Relaxed point defects in Ho2Ge2O7 (P41212)

Each is one defect in a periodic cell, named by the atoms that it adds and removes. Nearby atoms may have rearranged, and its site needn't be the most stable one. Unless it was free, the lattice is the bulk crystal's, which may come from another functional.

O in place of one Ge atom (Ge15Ho16O57, charge -4), loosely relaxed in r2SCAN:
88
Lattice="6.7779 6.7779 0 -6.7779 6.7779 0 0 0 12.3509" pbc="T T T"
O 2.015 8.984 0.008
O 2.112 5.874 0.411
O -4.634 5.826 0.545
O -0.424 4.474 0.941
O -0.47 11.267 0.885
Ho 4.177 5.786 1.312
Ge 0.694 5.781 1.426
O 6.196 7.002 1.526
Ge -4.062 9.07 1.471
O -2.903 10.388 1.475
Ge 0.653 12.537 1.452
Ho -2.591 5.775 1.551
O -0.541 7.01 1.599
Ge 2.673 9.158 1.632
Ho -0.899 2.381 1.658
O -2.861 3.616 1.656
Ho -0.863 9.184 1.67
O -2.956 7.878 2.234
O 3.776 7.851 2.186
O 1.216 2.364 2.388
O 1.198 9.213 2.556
O 1.454 5.422 3.01
O -5.359 5.492 3.047
O 4.418 5.525 3.555
O -2.42 5.517 3.81
O -1.074 2.918 3.936
O -1.085 9.73 3.963
O -0.178 7.258 4.52
Ho 4.396 7.576 4.481
O -3.679 9.716 4.476
Ge -2.353 10.851 4.547
O -0.221 0.481 4.554
Ge 1.065 6.039 4.649
Ho -2.352 7.677 4.602
O 3.179 9.577 4.618
Ho 1.002 2.467 4.716
Ge -2.317 3.994 4.667
Ge -5.711 6.078 4.708
Ho 0.989 9.219 4.865
O 2.378 7.063 5.268
O -4.497 7.265 5.261
O 0.872 4.569 5.582
O 1.04 11.355 5.589
O 4.674 4.756 6.166
O -1.869 4.413 6.34
O 4.696 7.908 6.614
O -2.238 8.544 6.594
O -2.132 7.054 6.722
O 0.55 2.154 6.95
O 0.942 8.974 6.934
Ge -0.642 0.943 7.615
Ho -4.052 7.836 7.622
Ho 2.644 7.773 7.632
O 0.394 13.115 7.596
Ho 0.682 4.285 7.83
Ho 0.94 10.924 7.847
Ge 4.247 4.442 7.899
Ge -2.686 4.525 7.944
O 2.815 3.393 8.004
O 3.031 9.944 8.083
O 1.507 6.081 8.298
O -3.93 5.714 8.402
O 4.07 6.019 8.654
O -1.079 10.595 8.691
O -1.22 4.651 8.87
O -1.184 1.542 9.224
O -5.078 8.106 9.597
O -2.652 7.909 9.812
O 2.565 8.089 9.881
O 1.074 3.91 10.22
O 1.115 10.674 10.175
Ho 2.328 5.962 10.39
Ge 2.413 2.689 10.48
O 3.609 3.969 10.714
Ho -4.315 6.219 10.679
Ge 2.421 9.603 10.72
O -3.124 4.059 10.833
O 0.082 6.452 10.79
Ge 5.732 7.509 10.815
Ge -1.319 7.514 10.919
Ho -0.991 11.075 10.863
O 0.21 13.051 10.897
Ho -0.961 4.352 11.025
O 4.466 6.401 11.467
O -0.998 2.191 11.819
O -2.286 6.264 11.801
O -0.979 9.013 11.799
O -4.484 8.631 12.135

O in place of one Ge atom (Ge15Ho16O57, charge -6), loosely relaxed in r2SCAN:
88
Lattice="6.7779 6.7779 0 -6.7779 6.7779 0 0 0 12.3509" pbc="T T T"
O -4.528 5.796 0.489
O 2.119 5.848 0.631
O -0.386 4.471 0.947
O -0.447 11.21 0.857
Ho 4.252 5.766 1.338
Ge 0.678 12.546 1.254
Ho -2.471 5.811 1.394
Ge -4.021 9.07 1.428
O -2.849 3.62 1.525
O 6.216 6.998 1.476
Ge 2.68 9.161 1.5
Ho -0.883 2.386 1.612
O -0.479 6.981 1.635
O -2.917 10.422 1.61
Ge 0.712 5.696 1.704
Ho -0.872 9.135 1.76
O 3.804 7.881 2.112
O -2.945 7.856 2.176
O 1.235 2.343 2.337
O 1.249 9.212 2.496
O -5.461 5.481 2.923
O 1.241 5.31 3.331
O 4.398 5.562 3.587
O -2.449 5.546 3.653
O -1.094 2.943 3.89
O -1.094 9.764 4.003
O -0.274 0.509 4.523
Ge -2.337 4.062 4.55
Ho 4.352 7.641 4.466
O -3.643 9.639 4.46
Ge -2.406 10.859 4.53
Ho 1.015 2.477 4.616
Ge -5.773 6.078 4.569
O -0.215 7.275 4.565
Ho -2.362 7.659 4.623
O 3.18 9.634 4.594
Ho 0.984 9.224 4.785
Ge 0.945 6.078 5.17
O -4.547 7.228 5.158
O 2.365 7.203 5.173
O 0.97 11.381 5.492
O 1.074 4.354 5.625
O -1.945 4.664 6.18
O 4.543 4.731 6.18
O -2.367 7.951 6.611
O 4.634 7.756 6.67
O 0.82 9.116 6.869
O 0.448 2.255 6.981
O 0.77 6.334 7.027
O -6.26 6.426 7.465
Ho -4.179 7.748 7.543
Ho 2.421 7.77 7.538
Ge -0.629 0.956 7.588
Ge -2.615 4.433 7.833
O 3.005 9.926 7.85
Ho 0.912 11.021 7.774
Ho 0.898 4.36 7.859
Ge 4.083 4.416 7.887
O 2.88 3.14 8.055
O -3.726 5.72 8.335
O 2.971 5.697 8.44
O -1.122 4.333 8.731
O -1.153 11.202 8.688
O 5.474 7.903 9.23
O -5.128 8.033 9.628
O 2.564 7.977 9.769
O -2.703 8.008 9.886
O 0.035 8.93 10.03
O 1.318 11.014 10.04
O 1.233 3.917 10.193
Ge -4.18 9.372 10.396
Ge 2.245 9.533 10.542
Ho -4.224 6.164 10.628
O 0.145 6.314 10.589
O -3.083 3.809 10.709
O 3.714 3.981 10.71
Ho 2.362 5.923 10.696
Ge -1.097 7.663 10.757
Ho -0.943 4.31 10.946
Ge 5.806 7.429 10.91
Ho -0.833 10.747 10.893
O 0.248 12.982 11.202
O 4.407 6.492 11.541
O -2.141 6.179 11.587
O -0.868 2.185 11.778
O -4.47 8.681 12.11
O -1.351 8.856 12.099
O 1.909 8.987 12.258

O in place of one Ge atom (Ge15Ho16O57, charge +1, atomic moments summing to 0.9 μB), loosely relaxed in r2SCAN:
88
Lattice="6.7779 6.7779 0 -6.7779 6.7779 0 0 0 12.3509" pbc="T T T"
O -4.727 8.808 0.039
O -4.618 5.772 0.542
O 2.126 5.799 0.477
O -0.422 4.473 0.876
O -0.437 11.275 0.859
Ho 4.222 5.795 1.391
O -2.854 3.597 1.541
Ho -2.566 5.75 1.49
Ge 0.678 5.751 1.468
O -0.535 7.016 1.454
O 6.233 7.005 1.525
Ge 0.683 12.536 1.485
Ge 2.71 9.112 1.576
O -2.863 10.397 1.574
Ho -0.855 2.397 1.701
Ge -4.062 9.133 1.682
Ho -0.835 9.189 1.656
O -2.937 7.862 2.25
O 3.811 7.853 2.211
O 1.22 9.252 2.467
O 1.223 2.39 2.576
O 1.383 5.389 3.062
O -5.329 5.532 3.079
O 4.404 5.562 3.601
O -2.403 5.549 3.705
O -1.092 9.738 3.935
O -1.073 2.956 3.957
O -0.199 7.317 4.502
Ho 4.408 7.619 4.504
Ho -2.327 7.656 4.453
Ge -2.346 10.866 4.544
Ge -2.336 4.047 4.609
O -3.591 9.629 4.621
O 3.181 9.614 4.632
O -0.169 0.572 4.696
Ge -5.678 6.148 4.717
Ge 1.048 6.102 4.667
Ho 1.002 2.577 4.777
Ho 0.997 9.342 4.76
O 2.332 7.173 5.268
O -4.386 7.234 5.375
O 0.996 4.641 5.648
O 1.017 11.448 5.621
O -1.927 4.602 6.248
O 4.726 4.738 6.181
O 4.617 7.746 6.719
O -1.978 7.398 6.785
O 0.771 9.131 6.88
O 0.456 2.304 7.055
O 0.106 6.609 7.306
Ho 2.47 7.893 7.485
Ge -0.674 1.025 7.638
O -0.859 7.481 7.6
Ho -4.222 7.713 7.569
O -6.197 6.576 7.744
O 2.882 3.091 7.787
Ho 0.814 4.334 7.83
Ge 4.013 4.44 7.792
Ho 0.85 11.049 7.795
Ge -2.649 4.451 7.867
O 2.951 9.963 7.933
O 2.756 5.655 8.305
O -3.783 5.724 8.432
O -1.275 11.174 8.73
O -1.163 4.441 8.793
O -1.292 1.439 9.264
O -2.443 8.06 9.524
O 2.396 7.993 9.715
O -3.847 8.032 10.005
O 1.103 3.744 10.156
O 1.095 10.614 10.169
O 0.1 6.399 10.537
Ho -4.368 5.773 10.71
Ho 2.358 6.036 10.654
Ge 2.36 9.444 10.681
O -3.145 3.867 10.768
O 3.64 4.072 10.847
O 0.305 13.131 10.817
Ge 2.438 2.842 10.88
Ge -1.247 7.45 10.922
Ge 5.768 7.518 10.873
Ho -0.961 11.124 10.927
Ho -0.999 4.227 10.979
O 4.496 6.392 11.433
O -2.316 6.21 11.607
O -1.039 8.98 11.728
O -0.957 2.189 11.845
O 2.097 8.713 12.286

O in place of one Ge atom (Ge15Ho16O57, charge +3, atomic moments summing to 0.9 μB), loosely relaxed in r2SCAN:
88
Lattice="6.7779 6.7779 0 -6.7779 6.7779 0 0 0 12.3509" pbc="T T T"
O -4.771 8.775 0.026
O 2.12 5.805 0.534
O -4.645 5.784 0.594
O -0.409 4.469 0.828
O -0.426 11.261 0.869
Ho 4.221 5.783 1.417
O -2.839 3.598 1.494
Ge 0.665 5.729 1.51
Ho -2.549 5.766 1.456
O -0.536 7.004 1.493
O -2.85 10.38 1.513
Ho -0.818 2.385 1.629
O 6.239 6.985 1.601
Ge -4.058 9.125 1.65
Ge 2.714 9.124 1.57
Ho -0.834 9.171 1.64
Ge 0.674 12.503 1.564
O 3.814 7.856 2.182
O -2.933 7.871 2.252
O 1.231 9.247 2.499
O 1.24 2.419 2.563
O 1.331 5.388 3.129
O -5.385 5.401 3.168
O -2.297 5.59 3.627
O 4.398 5.55 3.63
O -1.044 2.963 3.901
O -1.069 9.751 3.954
Ho 4.448 7.639 4.413
Ho -2.299 7.658 4.441
Ge -2.317 4.066 4.476
O 3.2 9.646 4.481
O -0.121 7.433 4.649
Ge -2.327 10.864 4.581
O -0.123 0.609 4.73
Ho 1.013 2.636 4.747
Ge 1.08 6.152 4.726
Ho 1.078 9.416 4.678
O -3.568 9.622 4.687
Ge -5.685 6.135 4.771
O 2.41 7.17 5.337
O -4.324 7.149 5.396
O 0.958 4.696 5.713
O 0.896 11.445 5.713
O -2.108 4.684 6.137
O 4.732 4.735 6.237
O 4.698 7.92 6.599
O -1.895 7.478 6.82
O 0.496 2.37 7.068
O 1.655 9.422 7.083
O 0.237 6.852 7.378
Ho -4.178 7.73 7.549
Ge -0.656 1.131 7.604
Ho 2.807 7.625 7.584
O -0.756 7.738 7.566
Ge -2.728 4.492 7.747
O -6.194 6.679 7.735
O 2.842 3.072 7.811
Ge 4.011 4.358 7.824
Ho 0.805 4.362 7.872
O 2.796 9.872 7.945
Ho 0.714 11.33 7.929
O -3.909 5.642 8.389
O 2.788 5.584 8.377
O -1.284 4.284 8.689
O -1.289 11.107 8.767
O 5.227 7.999 9.156
O -2.496 7.991 9.477
O 2.365 7.947 9.752
O -3.894 7.975 9.99
O 1.043 3.71 10.141
O 1.04 10.604 10.168
O 0.042 6.327 10.439
O -3.209 3.835 10.698
Ho 2.307 5.992 10.728
Ge 2.285 9.416 10.693
O 0.248 13.095 10.688
O 3.586 4.027 10.806
Ho -4.414 5.761 10.79
Ge 5.69 7.459 10.81
Ge 2.383 2.799 10.86
Ge -1.275 7.411 10.868
Ho -1.063 4.208 10.954
Ho -1.02 11.068 10.997
O 4.47 6.336 11.466
O -2.336 6.178 11.577
O -1.056 8.92 11.702
O -0.981 2.145 11.75
O 2.009 8.745 12.317

O in place of one Ge atom (Ge15Ho16O57, charge -1, atomic moments summing to 0.9 μB), loosely relaxed in r2SCAN:
88
Lattice="6.7779 6.7779 0 -6.7779 6.7779 0 0 0 12.3509" pbc="T T T"
O 2.138 5.868 0.548
O -4.602 5.84 0.607
O -0.378 4.453 0.895
O -0.427 11.24 0.917
Ho 4.252 5.765 1.384
Ge -4.033 9.053 1.428
O -2.874 10.379 1.449
Ge 0.702 5.72 1.545
Ho -2.531 5.763 1.513
Ge 0.691 12.503 1.523
Ho -0.853 2.375 1.637
O -2.839 3.591 1.564
O -0.504 6.978 1.635
O 6.245 6.986 1.553
Ge 2.717 9.113 1.582
Ho -0.87 9.141 1.671
O 3.828 7.848 2.2
O -2.918 7.877 2.194
O 1.262 2.378 2.378
O 1.239 9.18 2.522
O 1.384 5.338 3.148
O 1.343 12.145 3.149
O 4.405 5.529 3.611
O -2.373 5.548 3.704
O -1.052 2.961 3.952
O -1.071 9.731 3.966
Ho 4.434 7.618 4.458
O -0.179 0.525 4.624
Ge -2.313 4.063 4.617
O -0.151 7.308 4.628
Ho -2.332 7.641 4.58
O -3.618 9.64 4.593
O 3.2 9.628 4.622
Ge -2.346 10.837 4.57
Ho 1.032 2.525 4.695
Ho 1.03 9.286 4.716
Ge -5.727 6.057 4.783
Ge 1.092 6.085 4.757
O -4.449 7.184 5.317
O 2.388 7.197 5.285
O 1.019 4.607 5.697
O 0.944 11.315 5.676
O 4.634 4.739 6.206
O -2.025 4.77 6.233
O 4.718 7.845 6.643
O -2.216 8.025 6.656
O 0.491 2.357 7.005
O 0.604 8.943 7.075
O -6.223 6.518 7.506
O 0.608 6.737 7.498
Ge -0.581 1.057 7.606
Ho -4.108 7.77 7.63
Ho 2.733 7.813 7.595
O -0.185 7.881 7.649
O 2.871 9.981 7.741
Ho 0.836 4.392 7.905
Ge 4.063 4.415 7.865
Ge -2.7 4.463 7.862
Ho 0.877 11.189 7.934
O 2.838 3.169 8.076
O 2.918 5.713 8.357
O -3.848 5.699 8.461
O -1.203 11.136 8.736
O -1.2 4.316 8.75
O 5.378 7.954 9.188
O -5.153 8.111 9.619
O -2.676 7.967 9.836
O 2.526 8.019 9.78
O 0.994 10.451 10.081
O 1.136 3.991 10.195
Ge 2.463 2.694 10.418
O 0.083 6.426 10.506
O -3.183 3.996 10.717
O 3.625 4.002 10.717
Ho 2.347 5.983 10.693
Ge 2.373 9.522 10.686
Ho -4.27 6.316 10.762
Ge 5.812 7.437 10.845
Ge -1.288 7.494 10.863
O 0.265 12.956 10.889
Ho -0.986 4.304 10.977
Ho -0.978 11.019 10.977
O 4.502 6.365 11.484
O -2.2 6.197 11.73
O -0.914 2.165 11.761
O -0.935 8.937 11.81
O -4.418 8.6 12.08
O 2.089 8.808 12.305

O in place of one Ge atom (Ge15Ho16O57, charge -3, atomic moments summing to 0.8 μB), loosely relaxed in r2SCAN:
88
Lattice="6.7779 6.7779 0 -6.7779 6.7779 0 0 0 12.3509" pbc="T T T"
O 2.018 8.96 0.011
O -4.628 5.819 0.539
O 2.116 5.878 0.451
O -0.409 4.468 0.93
O -0.46 11.262 0.894
Ho 4.199 5.787 1.322
Ge 0.694 5.766 1.469
O 6.208 7.005 1.499
Ge -4.053 9.077 1.489
O -2.894 10.393 1.482
Ge 0.663 12.537 1.453
Ho -2.595 5.78 1.557
O -0.534 7.001 1.606
Ge 2.683 9.155 1.635
Ho -0.888 2.385 1.657
O -2.856 3.617 1.651
Ho -0.848 9.172 1.678
O -2.948 7.881 2.238
O 3.795 7.854 2.182
O 1.221 2.365 2.394
O 1.211 9.203 2.563
O -5.35 5.497 3.048
O 1.429 5.385 3.053
O 4.424 5.536 3.551
O -2.415 5.525 3.81
O -1.071 2.925 3.934
O -1.08 9.727 3.952
O -0.17 7.27 4.548
Ho 4.402 7.584 4.469
O -3.67 9.722 4.483
Ge -2.347 10.853 4.52
O -0.211 0.491 4.563
Ho -2.343 7.676 4.611
O 3.187 9.581 4.646
Ho 1.015 2.484 4.698
Ge -2.312 4.003 4.664
Ge 1.07 6.05 4.681
Ge -5.7 6.086 4.708
Ho 0.989 9.238 4.86
O 2.388 7.075 5.286
O -4.493 7.279 5.268
O 0.894 4.582 5.625
O 1.045 11.366 5.595
O 4.709 4.732 6.15
O -1.841 4.426 6.335
O 4.709 7.886 6.613
O -2.224 8.527 6.616
O -2.106 7.051 6.733
O 0.544 2.168 6.946
O 0.923 8.99 6.954
Ge -0.619 0.946 7.594
O -6.35 6.356 7.597
Ho -4.046 7.814 7.625
Ho 2.676 7.884 7.6
Ho 0.657 4.203 7.822
Ge 4.189 4.37 7.827
O 2.77 3.345 7.945
Ge -2.672 4.564 7.924
Ho 0.939 10.961 7.851
O 3.042 9.984 8.042
O 1.555 6.095 8.296
O -3.93 5.718 8.423
O 3.703 5.937 8.532
O -1.122 10.762 8.703
O -1.206 4.638 8.864
O -1.251 1.434 9.203
O -5.075 8.125 9.611
O -2.623 7.905 9.786
O 2.56 8.088 9.866
O 1.073 3.935 10.222
O 1.091 10.636 10.16
Ge 2.392 2.702 10.519
Ho 2.314 5.978 10.495
O 3.605 3.969 10.707
Ho -4.313 6.221 10.687
O 0.085 6.458 10.727
Ge 2.41 9.593 10.73
O -3.135 4.05 10.819
Ge 5.757 7.497 10.829
Ge -1.316 7.514 10.907
Ho -0.987 11.047 10.909
O 0.219 13.028 10.895
Ho -0.978 4.359 11.037
O 4.473 6.381 11.438
O -0.986 2.192 11.801
O -2.269 6.255 11.794
O -0.975 8.994 11.811
O -4.487 8.636 12.152

O in place of one Ge atom (Ge15Ho16O57, charge -5, atomic moments summing to 0.8 μB), loosely relaxed in r2SCAN:
88
Lattice="6.7779 6.7779 0 -6.7779 6.7779 0 0 0 12.3509" pbc="T T T"
O -4.56 5.802 0.501
O 2.114 5.839 0.648
O -0.386 4.473 0.939
O -0.425 11.208 0.86
Ho -2.461 5.79 1.335
Ho 4.262 5.763 1.325
Ge -4.022 9.066 1.445
Ge 0.694 12.512 1.355
O -2.84 3.608 1.518
O 6.244 6.982 1.489
Ge 2.699 9.14 1.505
Ho -0.868 2.376 1.606
O -2.904 10.404 1.622
Ge 0.704 5.694 1.722
O -0.498 6.975 1.681
Ho -0.846 9.141 1.709
O 3.828 7.871 2.123
O -2.954 7.84 2.202
O 1.25 2.347 2.373
O 1.26 9.193 2.487
O -5.434 5.458 3.001
O 1.203 5.31 3.357
O -2.463 5.533 3.603
O 4.388 5.547 3.58
O -1.088 2.943 3.912
O -1.093 9.747 3.961
Ge -2.347 4.064 4.533
Ho -2.382 7.615 4.471
Ho 4.353 7.622 4.474
Ge -2.388 10.846 4.524
O -0.249 0.507 4.562
Ho 1.016 2.484 4.645
Ge -5.756 6.077 4.645
O -0.275 7.262 4.625
O -3.605 9.589 4.552
O 3.178 9.63 4.591
Ho 0.976 9.229 4.775
Ge 0.928 6.076 5.194
O -4.497 7.204 5.235
O 2.339 7.214 5.172
O 0.974 11.372 5.546
O 1.11 4.356 5.643
O -2.008 4.771 6.143
O 4.616 4.742 6.156
O -2.269 8.156 6.627
O 4.623 7.733 6.673
O 0.809 9.109 6.863
O 0.445 2.248 6.997
O 0.728 6.34 7.047
O -6.236 6.454 7.511
Ho 2.404 7.773 7.541
Ge -0.654 0.958 7.608
Ho -4.269 7.76 7.639
Ge -2.611 4.448 7.813
Ge 4.094 4.449 7.848
O 3.016 9.936 7.836
Ho 0.89 10.986 7.803
O 2.917 3.139 7.904
Ho 0.92 4.363 7.867
O -3.701 5.75 8.334
O 2.952 5.689 8.426
O -1.117 4.344 8.706
O -1.164 11.28 8.682
O 5.432 7.968 9.228
O -5.19 8.065 9.634
O 2.536 7.988 9.764
O -0.156 8.925 9.843
O -2.811 7.99 9.878
O 1.357 10.924 10.064
O 1.254 3.911 10.182
Ge -4.182 9.358 10.446
Ho -4.269 6.154 10.637
O 0.15 6.33 10.585
Ge 2.384 9.537 10.575
O -3.004 3.825 10.744
O 3.716 3.975 10.721
Ho 2.357 5.937 10.704
Ge -1.137 7.662 10.687
Ho -0.889 4.321 10.933
Ge 5.803 7.431 10.886
Ho -0.821 10.719 10.856
O 0.211 12.935 11.039
O -2.163 6.19 11.544
O 4.386 6.544 11.553
O -0.816 2.173 11.776
O -4.48 8.659 12.135
O -1.337 8.83 12.065
O 1.942 8.97 12.248

Ho in place of one O atom (Ge16Ho17O55, charge +1), loosely relaxed in r2SCAN:
88
Lattice="6.7779 6.7779 0 -6.7779 6.7779 0 0 0 12.3509" pbc="T T T"
O 1.984 8.893 0.105
O -4.687 5.738 0.454
O 2.116 5.856 0.513
O -0.434 4.477 0.87
O -0.462 11.254 0.894
Ge 0.637 5.785 1.449
Ho 4.209 5.761 1.402
Ge 0.657 12.529 1.444
Ho -2.7 5.733 1.525
O 6.227 7.015 1.485
Ho -0.857 2.398 1.642
O -2.866 3.575 1.617
O -0.615 7.005 1.593
Ge -4.1 9.152 1.578
O -2.876 10.393 1.555
Ge 2.697 9.1 1.724
Ho -0.843 9.211 1.715
O 3.84 7.827 2.219
O -3.034 7.86 2.192
O 1.197 2.457 2.502
O 1.216 9.087 2.648
O -5.268 5.491 3.001
O 1.432 5.481 3.029
O 4.457 5.481 3.622
O -2.396 5.536 3.705
O -1.049 2.938 3.951
O -1.046 9.6 3.975
Ho 4.489 7.573 4.413
Ho -2.469 7.68 4.368
O -0.139 0.48 4.555
Ge -2.314 4.031 4.599
O 3.213 9.581 4.6
O -3.609 9.691 4.566
Ge -2.241 10.802 4.615
Ho 1.031 2.491 4.74
Ge 1.211 6 4.686
Ge -5.642 6.069 4.657
O -0.196 7.125 4.875
Ho 1.073 9.241 4.854
O 2.438 7.107 5.334
O -4.437 7.231 5.279
O 0.983 4.571 5.648
O 1.096 11.336 5.554
O -2 4.722 6.227
O -1.722 11.331 6.206
O -2.149 7.938 6.505
O 4.872 7.856 6.543
Ge -0.668 6.994 6.751
O 0.638 2.244 7.058
O 0.718 8.726 7.058
Ge -0.51 0.991 7.595
Ho 3.023 7.713 7.634
Ho -4.03 7.928 7.617
O -6.136 6.478 7.671
Ho 0.897 11.134 7.741
O 2.919 9.91 7.772
O 2.929 3.384 7.878
Ge -2.675 4.42 7.871
Ho 0.885 4.351 7.871
Ge 4.251 4.674 7.896
O -3.789 5.708 8.398
O 1.575 6.299 8.512
O -1.032 10.691 8.71
O -1.181 4.305 8.777
O 5.339 7.982 9.126
Ho 0.319 8.171 9.105
O -1.785 7.84 9.451
O -4.596 8.082 9.747
O 2.579 8.058 9.915
O 1.002 10.237 10.092
O 1.052 3.933 10.231
Ho -4.418 6.059 10.634
Ge 2.315 2.762 10.704
O -3.193 4.039 10.743
Ho 2.339 5.919 10.667
O 0.182 12.985 10.745
O 3.584 3.967 10.777
Ge 5.698 7.444 10.81
O 0.137 6.529 10.9
Ge 2.451 9.527 10.878
Ho -1.037 11.028 10.912
Ho -1.014 4.309 10.99
Ge -1.371 7.467 11.131
O 4.46 6.328 11.455
O -1.018 2.173 11.716
O -2.426 6.218 11.717
O -1.111 9.01 11.892
O -4.674 8.738 12.29

Ho in place of one O atom (Ge16Ho17O55, charge +3), loosely relaxed in r2SCAN:
88
Lattice="6.7779 6.7779 0 -6.7779 6.7779 0 0 0 12.3509" pbc="T T T"
Ho 1.04 1.041 -0.001
O 2.155 5.695 0.568
O -4.718 5.954 0.561
O -0.519 4.459 0.888
O -0.339 11.177 0.856
Ho -2.518 5.842 1.41
Ho 4.231 5.874 1.399
Ge -3.91 9.344 1.385
O -2.99 3.68 1.511
Ge 0.667 5.674 1.502
O -0.51 6.969 1.514
O 6.36 6.979 1.495
Ge 2.635 9.14 1.606
Ho -0.822 9.12 1.68
O -2.694 10.531 1.65
Ge 0.68 12.338 1.67
Ho -1.075 2.521 1.799
O 1.208 2.33 2.023
O -2.939 7.963 2.046
O 3.833 7.932 2.189
O 1.198 9.2 2.574
O 1.246 5.269 3.138
O -5.343 5.364 3.217
O -2.445 5.594 3.608
O 4.392 5.597 3.611
O -1.086 3.028 3.936
O -1.099 9.728 3.962
O -3.665 9.664 4.435
Ho 4.351 7.628 4.518
Ho -2.404 7.671 4.48
Ge -2.376 10.862 4.512
O -0.206 0.574 4.602
Ge -2.391 4.122 4.564
O -0.242 7.302 4.649
O 3.162 9.652 4.593
Ho 0.995 2.588 4.73
Ge 1.005 6.075 4.731
Ge -5.744 6.128 4.806
Ho 0.972 9.315 4.787
O 2.281 7.213 5.274
O -4.474 7.254 5.367
O 1.009 4.601 5.686
O 0.938 11.401 5.68
O 4.668 4.667 6.176
O -2.013 4.767 6.174
O 4.623 7.715 6.669
O -2.175 7.785 6.666
O 0.476 2.304 6.979
O 0.437 9.06 7.073
Ge -0.649 1.035 7.543
Ho 2.537 7.749 7.559
Ho -4.191 7.772 7.614
Ge -0.7 7.784 7.619
O 0.524 6.536 7.7
O -6.204 6.572 7.748
Ge -2.655 4.388 7.786
Ge 4.085 4.401 7.839
O 2.874 9.941 7.756
Ho 0.851 11.129 7.832
O 2.888 3.11 7.924
Ho 0.895 4.372 7.872
O -3.749 5.693 8.415
O 2.95 5.678 8.389
O -1.183 4.333 8.741
O -1.18 11.17 8.739
O -1.414 1.435 9.132
O -1.496 8.036 9.215
O 2.422 7.976 9.772
O 1.154 10.61 10.163
O 1.186 3.842 10.305
O -4.448 7.986 10.329
Ho -4.258 5.704 10.55
O 3.753 4.087 10.708
Ho 2.342 5.959 10.672
Ge 5.561 7.458 10.679
Ge 2.364 9.413 10.741
O -3.096 3.79 10.836
O 0.192 6.269 10.838
Ge -1.102 7.447 10.85
Ho -0.936 4.26 10.939
Ho -0.904 11.007 10.949
O 0.201 13.137 10.854
Ge 2.566 2.869 10.964
O -2.318 6.26 11.46
O 4.399 6.442 11.494
O -0.823 2.061 11.787
O -1.084 8.933 11.786
O 1.972 8.744 12.348

Ho in place of one O atom (Ge16Ho17O55, charge +5), loosely relaxed in r2SCAN:
88
Lattice="6.7779 6.7779 0 -6.7779 6.7779 0 0 0 12.3509" pbc="T T T"
Ho 1.302 1.303 0.001
O -4.663 6.089 0.55
O 2.157 5.799 0.587
O -0.502 4.461 0.875
O -0.376 11.247 0.876
Ho -2.525 5.819 1.416
Ho 4.247 5.845 1.364
O 6.415 7.095 1.404
O -2.989 3.657 1.507
Ge 0.667 5.681 1.501
O -2.774 10.443 1.489
O -0.532 6.958 1.557
Ho -0.807 9.11 1.617
Ge 2.631 9.114 1.607
Ge 0.691 12.449 1.581
Ho -1.074 2.505 1.771
O 1.266 2.389 1.995
O 3.842 7.909 2.191
O -2.912 7.907 2.291
Ge -3.828 9.427 2.389
O 1.189 9.185 2.575
O 1.286 5.227 3.119
O -5.334 5.403 3.134
O -2.403 5.504 3.603
O 4.442 5.564 3.583
O -1.101 2.959 3.964
O -1.155 9.631 3.98
O -3.762 9.773 4.176
Ho -2.293 7.484 4.507
Ho 4.348 7.611 4.521
Ge -2.306 10.863 4.493
O -0.225 0.543 4.6
Ge -2.4 4.061 4.58
O 3.149 9.608 4.629
Ge 1.073 6.027 4.709
Ge -5.748 6.103 4.729
O -0.184 7.239 4.671
Ho 0.857 2.536 4.839
Ho 0.975 9.283 4.779
O 2.316 7.168 5.291
O -4.484 7.262 5.31
O 0.9 11.399 5.64
O 1.056 4.563 5.688
O 4.549 4.548 6.176
O -2.017 4.768 6.173
O 4.621 7.677 6.711
O -2.216 7.834 6.664
O 0.483 2.295 7.037
O 0.389 9.095 7.056
Ho -4.244 7.635 7.508
Ge -0.675 1.031 7.621
Ho 2.504 7.753 7.569
Ge -0.751 7.852 7.64
O -6.236 6.554 7.749
O 0.461 6.594 7.679
O 2.83 9.929 7.718
Ge -2.717 4.38 7.767
Ho 0.71 4.485 7.845
Ho 0.834 11.126 7.829
Ge 4.086 4.47 7.859
O 2.994 3.014 8.178
O 2.854 5.622 8.369
O -3.817 5.678 8.387
O -1.273 4.374 8.743
O -1.212 11.219 8.766
O -1.371 1.448 9.217
O -1.546 8.07 9.233
O 2.408 7.967 9.771
Ge 2.65 2.951 9.964
O 1.132 3.869 10.063
O 1.132 10.619 10.161
O -4.387 8.046 10.362
Ho -4.274 5.706 10.58
Ho 2.333 5.974 10.734
Ge 2.338 9.408 10.742
O -3.121 3.79 10.842
O 0.181 6.246 10.794
Ge -1.095 7.445 10.848
Ge 5.674 7.469 10.769
O 3.668 4.008 10.86
Ho -0.958 4.252 10.931
O 0.317 13.191 10.944
Ho -0.931 11.024 10.985
O -2.315 6.275 11.472
O 4.469 6.405 11.474
O -0.688 2.116 11.8
O -0.977 8.935 11.764
O 1.964 8.735 12.349
